Relaxed structures: P-3m1 CaI2(0001) on R-3m Ca2AsI(10-11)

8 cells of CaI2(0001) on 4 of Ca2AsI(10-11), with [11-20] along [1-210]; the film is strained by −2.2% and −3.0% in the plane and +2.3% along its normal. The learned potential PET-MAD placed the film on the substrate, for up to three pairs of terminations. DFT then relaxed up to 6 Å on each side of the interface, with the rest of the substrate held and the rest of the film rigid, and the same atoms of each slab alone.

The interface (20 As, 64 Ca and 68 I atoms), relaxed in r2SCAN+rVV10:
152
Lattice="-8.7439 0 0 4.372 -15.0209 0 0 0 53.76" pbc="T T F"
I -2.221 -13.892 7.331
I -4.407 -6.382 7.331
Ca -0.171 -11.687 8.409
Ca -4.207 -11.648 8.378
Ca -2.357 -4.176 8.409
Ca -6.393 -4.137 8.378
As 2.179 -10.22 9.087
As -0.007 -2.71 9.087
As -2.18 -9.959 9.211
As -4.365 -2.449 9.211
Ca -4.433 -8.396 10.046
Ca -6.619 -0.886 10.046
Ca 0.068 -8.498 10.173
Ca -2.118 -0.988 10.173
I -4.397 -13.527 11.029
I 0.022 -13.531 11.047
I -6.583 -6.017 11.029
I -2.164 -6.02 11.047
Ca 2.196 -11.077 11.887
Ca -2.192 -11.041 11.921
Ca 0.01 -3.567 11.887
Ca -4.378 -3.531 11.921
As -4.372 -9.419 12.88
As 0 -9.419 12.88
As -6.558 -1.909 12.88
As -2.186 -1.909 12.88
Ca -2.186 -7.785 13.881
Ca 2.186 -7.785 13.881
Ca -4.372 -0.274 13.881
Ca 0 -0.274 13.881
I -2.186 -12.856 14.746
I 2.186 -12.856 14.746
I -4.372 -5.346 14.746
I 0 -5.346 14.746
Ca -4.372 -10.418 15.611
Ca 0 -10.418 15.611
Ca -6.558 -2.907 15.611
Ca -2.186 -2.907 15.611
As -2.186 -8.783 16.612
As 2.186 -8.783 16.612
As -4.372 -1.272 16.612
As 0 -1.272 16.612
Ca -2.186 -14.659 17.614
Ca 2.186 -14.659 17.614
Ca -4.372 -7.148 17.614
Ca 0 -7.148 17.614
I -4.372 -12.22 18.478
I 0 -12.22 18.478
I -6.558 -4.71 18.478
I -2.186 -4.71 18.478
Ca -2.186 -9.781 19.343
Ca 2.186 -9.781 19.343
Ca -4.372 -2.271 19.343
Ca 0 -2.271 19.343
As -0.009 -8.146 20.331
As -6.549 -0.649 20.347
As -2.196 -0.636 20.328
As -4.362 -8.163 20.353
Ca -4.37 -14.062 21.346
Ca -6.552 -6.551 21.333
Ca -2.191 -6.505 21.345
Ca -0.005 -14.014 21.353
I -0.038 -4.076 22.148
I -2.136 -11.582 22.18
I 2.14 -11.586 22.163
I -4.329 -4.073 22.172
Ca -0.052 -9.103 23.04
Ca -2.242 -1.602 23.031
Ca -4.323 -9.171 23.126
Ca -6.513 -1.663 23.109
As 0.008 -14.933 24.149
As 2.174 -7.627 24.065
As -0.018 -0.149 24.064
As -2.175 -7.394 24.151
Ca 0.139 -5.907 24.837
Ca -2.321 -13.513 24.909
Ca 2.314 -13.465 24.879
Ca -4.507 -5.954 24.877
I -4.345 -11.225 25.588
I -6.53 -3.621 25.624
I -2.208 -13.221 28.506
I 2.122 -13.198 28.499
I -0.061 -9.442 28.55
I -0.075 -1.953 28.534
I -2.266 -5.726 28.611
I -4.39 -1.946 28.558
I -4.417 -9.314 28.739
I -6.591 -5.827 28.72
Ca -4.425 -14.48 30.331
Ca -6.612 -3.187 30.343
Ca -0.038 -14.491 30.369
Ca -2.232 -10.688 30.388
Ca 2.129 -10.671 30.389
Ca -2.23 -3.174 30.399
Ca -0.075 -6.989 30.476
Ca -4.415 -6.927 30.622
I -4.424 -11.985 32.171
I -0.05 -11.978 32.184
I -0.044 -4.424 32.219
I -6.62 -0.674 32.177
I -2.216 -0.651 32.209
I -2.205 -8.242 32.327
I 2.091 -8.239 32.325
I -4.43 -4.345 32.273
I -2.236 -13.192 35.696
I 2.136 -13.192 35.696
I -4.422 -9.437 35.696
I -0.05 -9.437 35.696
I -6.608 -5.681 35.696
I -2.236 -5.681 35.696
I -4.422 -1.926 35.696
I -0.05 -1.926 35.696
Ca -4.421 -14.436 37.529
Ca -0.049 -14.436 37.529
Ca -2.235 -10.681 37.529
Ca 2.137 -10.681 37.529
Ca -4.421 -6.926 37.529
Ca -0.049 -6.926 37.529
Ca -6.607 -3.171 37.529
Ca -2.235 -3.171 37.529
I -4.421 -11.927 39.362
I -0.049 -11.927 39.362
I -2.235 -8.171 39.362
I 2.137 -8.171 39.362
I -4.421 -4.416 39.362
I -0.049 -4.416 39.362
I -6.607 -0.661 39.362
I -2.235 -0.661 39.362
I -2.242 -13.177 42.841
I 2.13 -13.177 42.841
I -4.428 -9.422 42.841
I -0.056 -9.422 42.841
I -6.614 -5.667 42.841
I -2.242 -5.667 42.841
I -4.428 -1.912 42.841
I -0.056 -1.912 42.841
Ca -4.427 -14.423 44.669
Ca -0.055 -14.423 44.669
Ca -2.241 -10.668 44.669
Ca 2.131 -10.668 44.669
Ca -4.427 -6.912 44.669
Ca -0.055 -6.912 44.669
Ca -6.613 -3.157 44.669
Ca -2.241 -3.157 44.669
I -4.426 -11.911 46.49
I -0.054 -11.911 46.49
I -2.24 -8.156 46.49
I 2.132 -8.156 46.49
I -4.426 -4.401 46.49
I -0.054 -4.401 46.49
I -6.612 -0.646 46.49
I -2.24 -0.646 46.49

The strained slab of P-3m1 CaI2(0001) alone (24 Ca and 48 I atoms), relaxed in r2SCAN+rVV10:
72
Lattice="-8.7439 0 0 4.372 -15.0209 0 0 0 32" pbc="T T F"
I -2.237 -13.22 7.044
I 2.136 -13.22 7.044
I -4.423 -9.463 7.048
I -0.051 -9.464 7.047
I -6.607 -5.712 7.047
I -2.238 -5.712 7.05
I -4.423 -1.956 7.047
I -0.051 -1.957 7.046
Ca -4.423 -14.467 8.866
Ca -0.051 -14.466 8.868
Ca -2.237 -10.711 8.868
Ca 2.136 -10.712 8.868
Ca -4.423 -6.957 8.876
Ca -0.05 -6.955 8.87
Ca -6.609 -3.201 8.869
Ca -2.236 -3.2 8.871
I -4.422 -11.957 10.694
I -0.049 -11.953 10.695
I -2.233 -8.2 10.697
I 2.134 -8.202 10.699
I -4.421 -4.442 10.698
I -0.05 -4.444 10.697
I -6.608 -0.689 10.694
I -2.235 -0.687 10.695
I -2.236 -13.197 14.163
I 2.136 -13.197 14.163
I -4.422 -9.442 14.163
I -0.05 -9.442 14.163
I -6.608 -5.686 14.163
I -2.236 -5.686 14.163
I -4.422 -1.931 14.163
I -0.05 -1.931 14.163
Ca -4.42 -14.442 15.996
Ca -0.048 -14.442 15.996
Ca -2.234 -10.686 15.996
Ca 2.138 -10.686 15.996
Ca -4.42 -6.931 15.996
Ca -0.048 -6.931 15.996
Ca -6.606 -3.176 15.996
Ca -2.234 -3.176 15.996
I -4.42 -11.932 17.828
I -0.048 -11.932 17.828
I -2.234 -8.177 17.828
I 2.138 -8.177 17.828
I -4.42 -4.421 17.828
I -0.048 -4.421 17.828
I -6.606 -0.666 17.828
I -2.234 -0.666 17.828
I -2.241 -13.182 21.308
I 2.131 -13.182 21.308
I -4.427 -9.427 21.308
I -0.055 -9.427 21.308
I -6.613 -5.672 21.308
I -2.241 -5.672 21.308
I -4.427 -1.917 21.308
I -0.055 -1.917 21.308
Ca -4.426 -14.428 23.135
Ca -0.054 -14.428 23.135
Ca -2.24 -10.673 23.135
Ca 2.132 -10.673 23.135
Ca -4.426 -6.917 23.135
Ca -0.054 -6.917 23.135
Ca -6.612 -3.162 23.135
Ca -2.24 -3.162 23.135
I -4.426 -11.916 24.956
I -0.054 -11.916 24.956
I -2.24 -8.161 24.956
I 2.132 -8.161 24.956
I -4.426 -4.406 24.956
I -0.054 -4.406 24.956
I -6.612 -0.651 24.956
I -2.24 -0.651 24.956
